Relaxed point defects in YZnAsO (R-3m)

Each is one defect in a periodic cell, named by the atoms that it adds and removes. Nearby atoms may have rearranged, and its site needn't be the most stable one. Unless it was free, the lattice is the bulk crystal's, which may come from another functional.

O in place of one As atom (As13O15Y14Zn14, charge +1), loosely relaxed in r2SCAN:
56
Lattice="-9.8728 -3.42 0 -7.8982 6.8401 0 -1.9746 -1.14 -10.2991" pbc="T T T"
O -15.797 0.001 -9.473
O -11.847 -0.008 -9.458
O -13.833 3.429 -9.46
O -9.912 -3.452 -9.429
O -7.908 0.01 -9.442
O -3.894 -0.025 -9.429
O -9.881 3.491 -9.43
Y -11.871 4.554 -8.954
Y -11.837 -2.279 -8.932
Y -7.888 -2.282 -8.903
Y -17.761 1.128 -8.941
Y -13.822 1.139 -8.917
Y -9.887 1.13 -8.897
Y -5.93 1.153 -8.91
As -13.724 -1.199 -6.868
As -9.872 -1.23 -6.863
As -5.836 -1.095 -6.874
As -15.878 2.228 -6.862
As -7.97 2.344 -6.873
As -11.825 2.388 -6.867
O -9.857 5.719 -6.924
Zn -3.635 -0.155 -6.153
Zn -9.88 3.794 -6.156
Zn -10.144 -3.598 -6.147
Zn -5.882 3.335 -6.055
Zn -13.893 3.446 -6.053
Zn -7.894 0.02 -6.035
Zn -11.781 0.076 -6.044
Zn -13.802 -1.121 -4.278
Zn -9.878 -1.122 -4.27
Zn -5.938 -1.146 -4.275
Zn -15.799 2.241 -4.272
Zn -11.879 2.289 -4.271
Zn -7.879 2.279 -4.282
Zn -9.878 5.699 -3.901
As -9.863 -3.407 -3.492
As -3.962 0.013 -3.498
As -9.871 3.412 -3.509
As -11.844 0.017 -3.412
As -7.897 0.01 -3.419
As -13.846 3.424 -3.419
As -5.916 3.409 -3.408
Y -7.896 -2.277 -1.381
Y -13.811 1.136 -1.406
Y -9.868 1.145 -1.388
Y -5.931 1.15 -1.37
Y -1.964 1.157 -1.377
Y -11.873 4.55 -1.39
Y -7.884 4.568 -1.378
O -9.862 -1.14 -0.851
O -15.796 2.274 -0.857
O -9.888 5.694 -0.871
O -5.935 -1.142 -0.827
O -3.929 2.249 -0.83
O -11.829 2.287 -0.843
O -7.907 2.309 -0.821

O in place of one Y atom (As14O15Y13Zn14, charge -3), loosely relaxed in r2SCAN:
56
Lattice="-9.8728 -3.42 0 -7.8982 6.8401 0 -1.9746 -1.14 -10.2991" pbc="T T T"
O -13.823 -1.794 -9.873
O -14.222 3.075 -9.488
O -9.487 3.177 -9.501
O -9.807 -3.437 -9.414
O -15.884 -0.011 -9.426
O -11.764 -0.027 -9.411
O -7.96 -0.034 -9.417
O -3.963 0.179 -9.427
Y -7.877 -2.359 -8.895
Y -11.771 -2.258 -8.9
Y -13.845 0.998 -8.915
Y -17.77 1.118 -8.91
Y -9.858 1.114 -8.907
Y -6.02 1.165 -8.909
As -5.901 -1.181 -6.945
As -11.847 2.219 -6.904
As -9.878 5.669 -6.917
As -13.826 -1.185 -6.768
As -9.86 -1.194 -6.826
As -15.801 2.236 -6.786
As -7.887 2.244 -6.804
Zn -3.942 -0.078 -6.058
Zn -13.778 3.402 -6.116
Zn -9.909 3.408 -6.116
Zn -9.912 -3.486 -5.985
Zn -7.844 -0.059 -6.034
Zn -11.831 -0.012 -5.986
Zn -5.924 3.397 -5.946
Zn -5.938 -1.203 -4.336
Zn -11.826 2.19 -4.32
Zn -9.861 5.645 -4.299
Zn -9.884 -1.209 -4.247
Zn -7.921 2.235 -4.231
Zn -3.986 2.214 -4.215
Zn -15.778 2.266 -4.222
As -9.878 -3.462 -3.362
As -11.858 -0.076 -3.358
As -7.904 -0.058 -3.423
As -3.961 -0.075 -3.412
As -13.764 3.374 -3.416
As -9.892 3.371 -3.412
As -5.954 3.404 -3.347
Y -7.817 -2.324 -1.368
Y -13.823 1.067 -1.353
Y -5.991 1.095 -1.365
Y -1.985 1.069 -1.37
Y -9.874 1.026 -1.344
Y -11.792 4.525 -1.266
Y -7.96 4.566 -1.28
O -7.964 2.182 -0.867
O -4.119 2.18 -0.859
O -15.749 2.314 -0.86
O -9.894 5.683 -0.915
O -9.686 -1.246 -0.848
O -5.907 -1.118 -0.843
O -11.811 2.104 -0.842

O in place of one Y atom (As14O15Y13Zn14, charge -5), loosely relaxed in r2SCAN:
56
Lattice="-9.8728 -3.42 0 -7.8982 6.8401 0 -1.9746 -1.14 -10.2991" pbc="T T T"
O -4.049 0.619 -9.464
O -14.265 3.132 -9.486
O -9.395 3.078 -9.471
O -9.746 -3.302 -9.371
O -15.819 -0.001 -9.394
O -11.914 0 -9.396
O -7.976 -0.016 -9.398
Y -11.856 -2.399 -8.984
Y -17.87 1.238 -8.982
Y -7.878 -2.278 -8.903
Y -13.882 1.08 -8.896
Y -9.917 1.066 -8.905
Y -6.04 1.211 -8.907
As -5.913 -1.137 -6.947
As -11.873 2.267 -6.9
As -9.923 5.687 -6.888
As -13.858 -1.124 -6.768
As -9.914 -1.147 -6.835
As -15.845 2.259 -6.8
As -7.923 2.288 -6.782
Zn -13.821 3.443 -6.112
Zn -9.939 3.432 -6.063
Zn -9.949 -3.437 -6.021
Zn -11.878 0.036 -5.972
Zn -7.872 -0.029 -6.026
Zn -3.971 -0.003 -6.046
Zn -5.958 3.422 -5.903
Zn -5.938 -1.152 -4.333
Zn -9.917 -1.137 -4.262
Zn -11.864 2.217 -4.277
Zn -9.913 5.707 -4.282
Zn -15.836 2.273 -4.241
Zn -7.968 2.252 -4.224
Zn -4.039 2.299 -4.193
As -13.84 3.411 -3.458
As -9.908 -3.407 -3.423
As -7.922 -0.039 -3.425
As -3.989 0.009 -3.412
As -9.922 3.434 -3.408
As -11.883 -0.061 -3.337
As -6.029 3.449 -3.307
Y -9.903 1.175 -1.355
Y -8.026 -2.325 -1.286
Y -13.818 1.074 -1.348
Y -6.011 1.148 -1.346
Y -11.956 4.527 -1.305
Y -1.812 0.931 -1.11
Y -8.008 4.861 -1.118
O -5.954 -1.063 -0.858
O -9.761 -0.941 -0.887
O -11.874 2.188 -0.853
O -15.543 2.324 -0.882
O -10.111 5.588 -0.932
O -7.982 2.118 -0.825
O -4.182 2.308 -0.818
O -9.84 -3.386 -0.137

O in place of one Zn atom (As14O15Y14Zn13, charge -2), loosely relaxed in r2SCAN:
56
Lattice="-9.8728 -3.42 0 -7.8982 6.8401 0 -1.9746 -1.14 -10.2991" pbc="T T T"
O -11.853 0.105 -9.556
O -9.836 -3.352 -9.53
O -15.847 0.031 -9.461
O -7.874 0.027 -9.474
O -3.995 0.172 -9.492
O -9.887 3.415 -9.502
O -13.814 3.465 -9.486
Y -11.857 -2.2 -9.008
Y -7.899 -2.245 -8.958
Y -9.859 1.144 -8.98
Y -17.791 1.225 -8.971
Y -13.854 1.176 -8.945
Y -5.935 1.196 -8.939
Y -11.861 4.692 -8.919
As -1.98 -0.959 -7.129
As -13.816 -1.114 -6.881
As -9.891 -1.141 -6.905
As -5.914 -1.048 -6.883
As -15.824 2.347 -6.91
As -11.88 2.313 -6.947
As -7.921 2.333 -6.863
Zn -9.917 3.644 -6.488
Zn -15.766 0.077 -6.051
Zn -13.841 3.502 -6.07
Zn -9.978 -3.458 -5.952
Zn -11.835 0.034 -6.046
Zn -7.943 0.023 -6.041
Zn -3.845 -0.011 -5.952
Zn -11.815 2.24 -4.348
Zn -7.791 2.196 -4.268
Zn -9.885 -1.217 -4.216
Zn -5.85 -1.097 -4.206
Zn -3.945 2.201 -4.209
Zn -15.814 2.36 -4.225
As -9.78 3.408 -3.945
As -9.978 -3.508 -3.461
As -13.751 3.424 -3.47
As -5.893 3.459 -3.457
As -3.805 -0.085 -3.449
As -11.851 0 -3.436
As -7.892 -0.048 -3.435
O -9.897 3.588 -2.029
Y -7.91 -2.249 -1.455
Y -9.876 1.362 -1.51
Y -5.878 1.141 -1.445
Y -13.851 1.176 -1.405
Y -1.965 1.212 -1.433
Y -11.786 4.607 -1.404
Y -7.976 4.584 -1.421
O -9.858 -1.129 -0.895
O -5.913 -1.094 -0.877
O -15.789 2.335 -0.875
O -11.96 2.279 -0.853
O -7.796 2.259 -0.89
O -3.978 2.334 -0.878
O -9.854 5.906 -0.774

O in place of one Zn atom (As14O15Y14Zn13, charge -4), loosely relaxed in r2SCAN:
56
Lattice="-9.8728 -3.42 0 -7.8982 6.8401 0 -1.9746 -1.14 -10.2991" pbc="T T T"
O -9.86 -3.277 -9.521
O -7.798 -0.179 -9.508
O -11.837 -0.027 -9.485
O -3.919 -0.032 -9.472
O -13.786 3.415 -9.474
O -15.63 0.073 -9.435
O -9.933 3.344 -9.436
Y -7.893 -2.356 -8.984
Y -11.801 -2.298 -8.981
Y -13.726 1.138 -8.954
Y -9.678 1.13 -9.026
Y -6.005 1.212 -8.988
Y -7.878 4.304 -8.983
Y -11.769 4.522 -8.92
As -9.671 5.617 -7.134
As -13.769 -1.181 -6.904
As -9.822 -1.186 -6.885
As -5.882 -1.161 -6.9
As -15.778 2.259 -6.893
As -11.744 2.255 -6.884
As -7.893 2.252 -6.837
Zn -3.701 -0.155 -6.385
Zn -13.757 3.365 -6.07
Zn -5.893 3.406 -6.079
Zn -11.776 -0.015 -6.041
Zn -7.875 -0.024 -6.029
Zn -9.918 -3.474 -5.946
Zn -9.849 3.553 -5.942
Zn -6.066 -1.181 -4.306
Zn -13.882 -0.996 -4.331
Zn -9.914 -1.211 -4.2
Zn -11.752 2.283 -4.217
Zn -7.99 2.324 -4.199
Zn -15.856 2.365 -4.237
As -4.121 0.108 -3.945
As -13.793 3.408 -3.452
As -9.892 3.609 -3.451
As -10.008 -3.488 -3.445
As -11.888 -0.001 -3.424
As -7.971 0.032 -3.432
As -5.97 3.484 -3.442
O -3.786 -0.081 -2.112
Y -7.903 -2.254 -1.424
Y -1.959 1.037 -1.378
Y -13.895 1.096 -1.35
Y -9.892 1.155 -1.42
Y -5.746 1.17 -1.441
Y -7.782 4.454 -1.364
Y -11.778 4.621 -1.399
O -5.927 -1.251 -0.904
O -9.868 -1.137 -0.889
O -7.948 2.157 -0.917
O -11.794 2.291 -0.868
O -3.78 2.307 -0.889
O -15.779 2.4 -0.864
O -9.721 5.609 -0.785

As in place of one O atom (As15O13Y14Zn14, charge -1), loosely relaxed in r2SCAN:
56
Lattice="-9.8728 -3.42 0 -7.8982 6.8401 0 -1.9746 -1.14 -10.2991" pbc="T T T"
O -14.601 2.987 -9.577
O -9.96 -3.385 -9.463
O -15.77 -0.058 -9.466
O -11.796 0.038 -9.477
O -7.875 0.005 -9.469
O -9.405 3.284 -9.464
O -3.897 0.221 -9.378
Y -8.022 -2.288 -8.952
Y -13.836 1.077 -8.958
Y -11.822 -2.18 -8.911
Y -5.937 1.149 -8.915
Y -17.619 1.174 -8.941
Y -9.81 1.171 -8.946
Y -11.649 4.877 -8.448
As -11.817 2.328 -7.018
As -13.808 -1.118 -6.881
As -9.856 -1.089 -6.887
As -5.937 -1.111 -6.91
As -7.845 2.307 -6.876
As -15.793 2.296 -6.821
As -9.736 5.79 -6.747
Zn -11.84 0.062 -6.085
Zn -13.794 3.431 -6.119
Zn -15.763 0.017 -6.023
Zn -3.928 0.038 -5.958
Zn -7.894 0.057 -6.029
Zn -9.828 3.435 -6.027
Zn -9.77 -3.317 -5.912
Zn -11.856 2.29 -4.375
Zn -13.803 -1.167 -4.308
Zn -9.876 -1.155 -4.269
Zn -5.939 -1.164 -4.268
Zn -15.894 2.215 -4.275
Zn -7.903 2.269 -4.303
Zn -9.887 5.677 -4.068
As -11.844 0.021 -3.5
As -7.905 -0.007 -3.463
As -13.893 3.361 -3.546
As -9.89 3.377 -3.48
As -9.896 -3.409 -3.351
As -3.985 -0.008 -3.431
As -5.896 3.367 -3.425
Y -7.983 -2.246 -1.404
Y -11.835 -2.093 -1.361
Y -13.796 1.091 -1.422
Y -5.901 1.111 -1.401
Y -9.831 1.198 -1.411
Y -12.254 4.327 -1.406
Y -7.607 4.457 -1.358
O -6.11 -1.081 -0.914
O -9.864 -1.048 -0.866
O -11.852 2.099 -0.921
O -7.836 2.222 -0.885
O -3.951 2.293 -0.861
O -15.622 2.355 -0.889
As -10.001 5.512 -0.7

As in place of one Y atom (As15O14Y13Zn14, charge -2), loosely relaxed in r2SCAN:
56
Lattice="-9.8728 -3.42 0 -7.8982 6.8401 0 -1.9746 -1.14 -10.2991" pbc="T T T"
O -4.022 0.429 -9.495
O -14.228 3.162 -9.517
O -9.764 3.316 -9.455
O -9.803 -3.382 -9.44
O -15.82 0.01 -9.446
O -11.835 -0.039 -9.441
O -7.963 0.017 -9.44
As -10.977 4.889 -9.212
Y -11.852 -2.342 -8.931
Y -7.888 -2.287 -8.913
Y -13.85 1.102 -8.919
Y -9.92 1.097 -8.897
Y -17.766 1.223 -8.937
Y -5.992 1.175 -8.92
As -5.93 -1.125 -6.916
As -11.858 2.274 -6.897
As -7.932 2.291 -6.863
As -13.826 -1.141 -6.83
As -9.891 -1.145 -6.843
As -15.799 2.262 -6.823
As -9.877 5.689 -6.826
Zn -3.971 -0.011 -6.053
Zn -13.797 3.457 -6.133
Zn -9.866 -3.423 -6.028
Zn -11.86 0.045 -6.015
Zn -7.873 -0.008 -6.038
Zn -9.919 3.408 -6.027
Zn -5.942 3.4 -6.017
Zn -9.898 -1.141 -4.265
Zn -5.951 -1.145 -4.328
Zn -11.874 2.222 -4.315
Zn -15.787 2.277 -4.263
Zn -7.931 2.268 -4.273
Zn -3.965 2.256 -4.259
Zn -9.905 5.673 -4.201
As -9.882 -3.423 -3.403
As -11.868 -0.035 -3.364
As -7.919 -0.004 -3.408
As -3.975 -0.014 -3.394
As -13.81 3.424 -3.419
As -9.906 3.391 -3.401
As -5.949 3.418 -3.403
Y -7.881 -2.271 -1.377
Y -13.819 1.129 -1.38
Y -9.872 1.124 -1.37
Y -5.954 1.15 -1.376
Y -7.882 4.567 -1.413
Y -1.951 1.154 -1.319
Y -11.876 4.533 -1.307
O -9.809 -1.14 -0.871
O -5.948 -1.073 -0.868
O -11.821 2.183 -0.862
O -15.757 2.293 -0.863
O -4.063 2.302 -0.86
O -9.873 5.652 -0.885
O -7.931 2.276 -0.837

As in place of one Y atom (As15O14Y13Zn14, charge -4), loosely relaxed in r2SCAN:
56
Lattice="-9.8728 -3.42 0 -7.8982 6.8401 0 -1.9746 -1.14 -10.2991" pbc="T T T"
O -8.436 2.588 -9.83
O -13.984 -2.346 -9.571
O -14.222 3.15 -9.52
O -9.83 -3.36 -9.43
O -8.044 -0.125 -9.424
O -11.843 -0.027 -9.419
O -15.763 0.123 -9.438
As -10.946 4.866 -9.333
Y -17.759 1.164 -8.972
Y -6.222 1.351 -8.993
Y -11.921 -2.286 -8.907
Y -7.916 -2.333 -8.923
Y -13.822 1.085 -8.923
Y -9.849 1.118 -8.916
As -5.936 -1.075 -6.982
As -11.841 2.25 -6.888
As -9.914 5.688 -6.907
As -13.858 -1.11 -6.754
As -9.923 -1.136 -6.812
As -15.81 2.278 -6.816
As -7.965 2.321 -6.753
Zn -13.777 3.49 -6.185
Zn -3.973 0.001 -6.058
Zn -9.909 -3.44 -6.02
Zn -7.89 -0.014 -6.032
Zn -5.956 3.438 -5.96
Zn -9.969 3.462 -5.981
Zn -11.888 0.041 -5.937
Zn -5.965 -1.15 -4.376
Zn -11.88 2.171 -4.281
Zn -15.83 2.298 -4.255
Zn -9.93 -1.173 -4.235
Zn -7.947 2.269 -4.223
Zn -3.998 2.263 -4.217
Zn -9.937 5.671 -4.163
As -13.819 3.415 -3.475
As -9.922 -3.445 -3.382
As -7.939 -0.023 -3.414
As -4.021 -0.017 -3.412
As -9.93 3.384 -3.394
As -5.978 3.44 -3.359
As -11.894 -0.084 -3.291
Y -7.886 -2.237 -1.363
Y -13.859 1.126 -1.359
Y -9.942 1.082 -1.353
Y -6.042 1.167 -1.35
Y -11.883 4.529 -1.321
Y -7.777 4.537 -1.208
Y -1.964 1.118 -1.125
O -9.931 5.621 -1.005
O -9.799 -1.157 -0.86
O -5.948 -1.093 -0.89
O -11.837 2.199 -0.877
O -8.089 2.214 -0.871
O -4.171 2.242 -0.892
O -15.667 2.442 -0.924

As in place of one Y atom (As15O14Y13Zn14, charge -6), loosely relaxed in r2SCAN:
56
Lattice="-9.8728 -3.42 0 -7.8982 6.8401 0 -1.9746 -1.14 -10.2991" pbc="T T T"
O -13.834 -1.459 -9.878
As -4.053 -1.34 -9.698
O -9.258 3.138 -9.459
O -9.887 -3.328 -9.389
O -7.857 -0.052 -9.377
O -11.638 0.026 -9.389
O -15.957 0.059 -9.371
O -14.53 2.876 -9.417
Y -11.869 -2.173 -9.005
Y -13.844 0.787 -8.982
Y -5.92 1.202 -8.974
Y -9.752 1.124 -8.903
Y -17.743 1.242 -8.876
Y -7.906 -2.332 -8.845
Zn -3.963 -0.522 -7.368
As -11.913 2.307 -7.092
As -13.841 -1.38 -6.763
As -9.895 -1.178 -6.76
As -7.849 2.226 -6.837
As -9.72 5.674 -6.766
As -6.091 -1.154 -6.673
As -15.845 2.245 -6.676
Zn -11.91 0.053 -6.166
Zn -9.903 3.355 -6.162
Zn -13.814 3.399 -6.094
Zn -5.889 3.365 -5.97
Zn -7.978 0.044 -5.852
Zn -9.872 -3.398 -5.759
Zn -11.898 2.32 -4.513
Zn -3.939 2.081 -4.258
Zn -7.9 2.301 -4.26
Zn -9.913 5.733 -4.27
Zn -5.834 -1.05 -4.199
Zn -9.915 -1.146 -4.131
Zn -15.818 2.335 -4.122
As -9.924 3.405 -3.604
As -11.914 0.106 -3.536
As -5.914 3.414 -3.393
As -13.779 3.46 -3.389
As -7.919 0.035 -3.33
As -9.942 -3.42 -3.166
As -3.854 -0.063 -3.169
Y -11.84 -1.692 -1.353
Y -7.859 -2.212 -1.331
Y -5.848 1.055 -1.337
Y -13.898 1.209 -1.33
Y -9.798 1.451 -1.317
Y -7.924 4.46 -1.17
Y -11.777 4.413 -1.075
O -9.675 -0.998 -0.905
O -11.95 2.131 -0.917
O -7.69 2.153 -0.861
O -4.171 2.428 -0.889
O -5.971 -1.111 -0.782
O -15.718 2.442 -0.826
O -9.815 3.667 -0.625

As in place of one Y atom (As15O14Y13Zn14, charge -3, atomic moments summing to 0.7 μB), loosely relaxed in r2SCAN:
56
Lattice="-9.8728 -3.42 0 -7.8982 6.8401 0 -1.9746 -1.14 -10.2991" pbc="T T T"
O -3.989 0.424 -9.471
O -14.275 3.129 -9.544
O -9.699 3.304 -9.459
O -9.788 -3.364 -9.416
O -15.805 -0.012 -9.435
O -11.837 -0.025 -9.438
O -7.966 0.018 -9.439
As -10.834 4.995 -9.216
Y -11.825 -2.326 -8.912
Y -7.882 -2.285 -8.921
Y -13.85 1.096 -8.928
Y -9.912 1.113 -8.911
Y -17.758 1.229 -8.918
Y -5.978 1.164 -8.917
As -5.912 -1.133 -6.942
As -11.846 2.271 -6.918
As -7.909 2.288 -6.865
As -13.832 -1.128 -6.834
As -9.877 -1.133 -6.832
As -15.808 2.276 -6.802
As -9.837 5.718 -6.755
Zn -13.784 3.45 -6.141
Zn -9.866 -3.398 -5.952
Zn -11.858 0.044 -6.003
Zn -7.847 -0.007 -6.041
Zn -3.963 -0.003 -6.049
Zn -9.906 3.418 -6.043
Zn -5.94 3.416 -5.984
Zn -5.952 -1.159 -4.34
Zn -9.904 -1.133 -4.255
Zn -11.874 2.203 -4.325
Zn -7.933 2.258 -4.276
Zn -3.989 2.275 -4.263
Zn -15.819 2.277 -4.244
Zn -9.87 5.718 -4.161
As -11.878 -0.058 -3.355
As -7.915 -0.014 -3.416
As -4.006 0.008 -3.437
As -13.825 3.402 -3.448
As -9.91 3.379 -3.448
As -5.975 3.43 -3.375
As -9.853 -3.388 -3.32
Y -13.83 1.108 -1.367
Y -9.877 1.113 -1.375
Y -5.964 1.158 -1.378
Y -11.934 4.505 -1.366
Y -7.985 4.628 -1.38
Y -7.897 -2.28 -1.349
Y -1.934 1.029 -1.285
O -10.058 5.562 -1.184
O -9.786 -1.116 -0.85
O -5.97 -1.057 -0.875
O -11.832 2.146 -0.871
O -15.705 2.311 -0.841
O -7.95 2.262 -0.841
O -4.067 2.281 -0.844

As in place of one Zn atom (As15O14Y14Zn13, charge +1), relaxed in r2SCAN:
56
Lattice="-9.8728 -3.42 0 -7.8982 6.8401 0 -1.9746 -1.14 -10.2991" pbc="T T T"
O -15.793 0.001 -9.456
O -3.968 0.022 -9.457
O -9.863 3.402 -9.454
O -9.847 -3.398 -9.444
O -11.851 -0.002 -9.441
O -7.908 0.008 -9.435
O -13.821 3.419 -9.442
Y -11.846 -2.292 -8.922
Y -7.889 -2.277 -8.9
Y -17.766 1.138 -8.925
Y -13.827 1.131 -8.914
Y -9.875 1.132 -8.904
Y -5.93 1.147 -8.92
Y -11.844 4.562 -8.929
As -9.874 5.701 -7.017
As -13.811 -1.131 -6.884
As -9.875 -1.134 -6.884
As -5.929 -1.146 -6.885
As -15.784 2.27 -6.88
As -11.855 2.275 -6.88
As -7.882 2.27 -6.886
Zn -9.864 3.415 -6.164
Zn -9.864 -3.417 -6.125
Zn -3.957 0.01 -6.129
Zn -11.836 0.006 -6.036
Zn -7.899 -0.002 -6.035
Zn -13.818 3.431 -6.037
Zn -5.91 3.419 -6.039
Zn -13.791 -1.106 -4.311
Zn -9.887 -1.129 -4.306
Zn -5.949 -1.148 -4.295
Zn -15.789 2.238 -4.303
Zn -11.879 2.297 -4.298
Zn -7.867 2.282 -4.317
As -9.888 5.676 -4.197
As -9.833 -3.403 -3.399
As -11.835 0.026 -3.409
As -7.914 0.014 -3.42
As -3.987 0.03 -3.392
As -13.843 3.433 -3.414
As -9.86 3.372 -3.369
As -5.909 3.402 -3.413
Y -13.818 1.142 -1.376
Y -1.979 1.16 -1.359
Y -7.876 4.549 -1.356
Y -7.862 -2.265 -1.346
Y -9.872 1.114 -1.342
Y -5.941 1.153 -1.344
Y -11.855 4.553 -1.344
O -9.863 -1.151 -0.842
O -5.907 -1.134 -0.828
O -15.79 2.287 -0.842
O -11.842 2.282 -0.838
O -7.9 2.269 -0.834
O -3.958 2.278 -0.844
O -9.864 5.698 -0.841

Y in place of one O atom (As14O13Y15Zn14, charge +1, atomic moments summing to 1.2 μB), loosely relaxed in r2SCAN:
56
Lattice="-9.8728 -3.42 0 -7.8982 6.8401 0 -1.9746 -1.14 -10.2991" pbc="T T T"
O -9.92 -3.404 -9.415
O -15.788 -0.005 -9.399
O -7.866 -0.042 -9.406
O -11.823 0.061 -9.406
O -3.965 0.181 -9.403
O -13.983 3.344 -9.367
O -9.685 3.309 -9.392
Y -11.925 4.529 -9.012
Y -11.835 -2.208 -8.876
Y -17.709 1.143 -8.874
Y -9.843 1.1 -8.853
Y -5.966 1.152 -8.857
Y -7.953 -2.282 -8.849
Y -13.823 1.098 -8.85
As -9.918 5.675 -7.143
As -5.95 -1.16 -6.899
As -11.867 2.294 -6.91
As -13.809 -1.128 -6.834
As -9.876 -1.127 -6.837
As -15.79 2.254 -6.832
As -7.877 2.256 -6.831
Zn -9.887 -3.429 -6.174
Zn -3.984 -0.006 -6.177
Zn -9.868 3.4 -6.184
Zn -11.837 0.042 -6.032
Zn -7.887 -0.007 -5.974
Zn -13.822 3.433 -6.035
Zn -5.918 3.404 -5.997
Zn -9.881 5.692 -4.827
Zn -5.994 -1.153 -4.3
Zn -13.746 -1.114 -4.272
Zn -9.858 -1.09 -4.261
Zn -15.791 2.209 -4.27
Zn -11.906 2.323 -4.32
Zn -7.85 2.251 -4.262
As -9.886 -3.421 -3.541
As -3.957 -0.027 -3.544
As -9.867 3.428 -3.546
As -7.902 0.008 -3.37
As -11.813 0.084 -3.433
As -13.881 3.425 -3.434
As -5.865 3.36 -3.405
Y -9.876 5.697 -2.213
Y -13.818 1.149 -1.359
Y -8.009 -2.277 -1.33
Y -5.851 1.04 -1.329
Y -9.817 1.267 -1.333
Y -11.85 -1.814 -1.249
Y -12.222 4.342 -1.233
Y -7.511 4.321 -1.234
O -6.064 -1.185 -0.797
O -9.838 -0.973 -0.809
O -11.887 2.185 -0.796
O -7.78 2.159 -0.8
O -15.679 2.301 -0.812
O -4.017 2.373 -0.81

Y in place of one O atom (As14O13Y15Zn14, charge +3, atomic moments summing to 1.3 μB), loosely relaxed in r2SCAN:
56
Lattice="-9.8728 -3.42 0 -7.8982 6.8401 0 -1.9746 -1.14 -10.2991" pbc="T T T"
O -3.926 -0.034 -9.546
O -9.817 3.391 -9.464
O -9.948 -3.421 -9.418
O -7.846 -0.052 -9.401
O -15.79 0.001 -9.399
O -11.819 0.061 -9.406
O -13.932 3.368 -9.405
Y -11.841 -2.247 -8.898
Y -17.731 1.139 -8.881
Y -13.82 1.095 -8.866
Y -5.95 1.122 -8.875
Y -11.937 4.507 -8.882
Y -7.947 -2.281 -8.835
Y -9.845 1.106 -8.845
As -9.902 5.682 -7.053
As -13.809 -1.162 -6.881
As -5.936 -1.147 -6.857
As -11.861 2.298 -6.884
As -7.881 2.254 -6.851
As -9.872 -1.14 -6.829
As -15.793 2.255 -6.829
Zn -9.877 -3.426 -6.166
Zn -9.852 3.398 -6.165
Zn -11.845 0.031 -6.098
Zn -3.971 -0.004 -6.116
Zn -5.907 3.39 -6.052
Zn -7.892 0 -5.974
Zn -13.833 3.435 -6.039
Zn -9.887 5.7 -4.728
Zn -13.727 -1.123 -4.331
Zn -9.855 -1.095 -4.267
Zn -5.976 -1.122 -4.264
Zn -15.811 2.21 -4.292
Zn -7.856 2.269 -4.279
Zn -11.898 2.378 -4.327
As -11.816 0.129 -3.498
As -5.834 3.343 -3.456
As -9.86 3.473 -3.454
As -9.909 -3.422 -3.429
As -7.912 0.03 -3.381
As -3.91 -0.021 -3.448
As -13.908 3.434 -3.437
Y -9.861 5.707 -2.061
Y -11.89 -1.696 -1.377
Y -13.823 1.176 -1.354
Y -8.001 -2.253 -1.333
Y -5.857 1.027 -1.327
Y -9.808 1.249 -1.327
Y -7.417 4.233 -1.303
Y -12.297 4.335 -1.272
O -6.077 -1.191 -0.785
O -9.861 -0.977 -0.83
O -7.764 2.146 -0.786
O -11.877 2.191 -0.81
O -15.701 2.296 -0.82
O -4.015 2.395 -0.818

Y in place of one O atom (As14O13Y15Zn14, charge +5), relaxed in r2SCAN:
56
Lattice="-9.8728 -3.42 0 -7.8982 6.8401 0 -1.9746 -1.14 -10.2991" pbc="T T T"
O -3.908 -0.539 -9.919
O -10.315 3.645 -9.919
O -13.396 3.73 -9.905
O -9.946 -3.419 -9.447
O -7.887 -0.06 -9.428
O -15.786 -0.006 -9.401
O -11.8 0.064 -9.427
Y -11.766 -2.25 -8.905
Y -7.955 -2.235 -8.903
Y -13.785 1.025 -8.896
Y -9.885 1.095 -8.907
Y -17.709 1.205 -8.924
Y -6.048 1.158 -8.892
Y -11.866 4.608 -8.325
As -13.81 -1.262 -6.967
As -15.797 2.275 -6.965
As -7.971 2.325 -6.926
As -9.854 -1.155 -6.846
As -5.983 -1.066 -6.771
As -11.829 2.252 -6.83
As -9.796 5.741 -6.808
Zn -5.893 3.376 -6.235
Zn -11.866 -0.042 -6.131
Zn -13.868 3.423 -6.116
Zn -9.796 -3.386 -5.985
Zn -7.97 0.088 -5.968
Zn -9.866 3.454 -5.971
Zn -3.934 -0.043 -5.941
Zn -15.932 2.166 -4.37
Zn -13.664 -1.251 -4.344
Zn -7.952 2.299 -4.263
Zn -11.868 2.441 -4.291
Zn -9.852 5.709 -4.32
Zn -9.855 -1.171 -4.213
Zn -5.943 -1.094 -4.192
As -5.785 3.275 -3.658
As -11.822 0.163 -3.584
As -14.02 3.374 -3.58
As -7.925 0.039 -3.408
As -9.948 -3.474 -3.227
As -3.854 -0.065 -3.214
As -9.875 3.541 -3.225
Y -11.846 -1.659 -1.581
Y -12.415 4.247 -1.597
Y -7.325 4.243 -1.623
Y -8.033 -2.257 -1.377
Y -5.873 1.022 -1.371
Y -13.803 1.131 -1.366
Y -9.789 1.255 -1.374
Y -9.858 5.663 -0.926
O -6.077 -1.237 -0.82
O -9.89 -0.954 -0.819
O -15.673 2.238 -0.839
O -11.912 2.21 -0.818
O -7.733 2.213 -0.828
O -3.981 2.373 -0.822
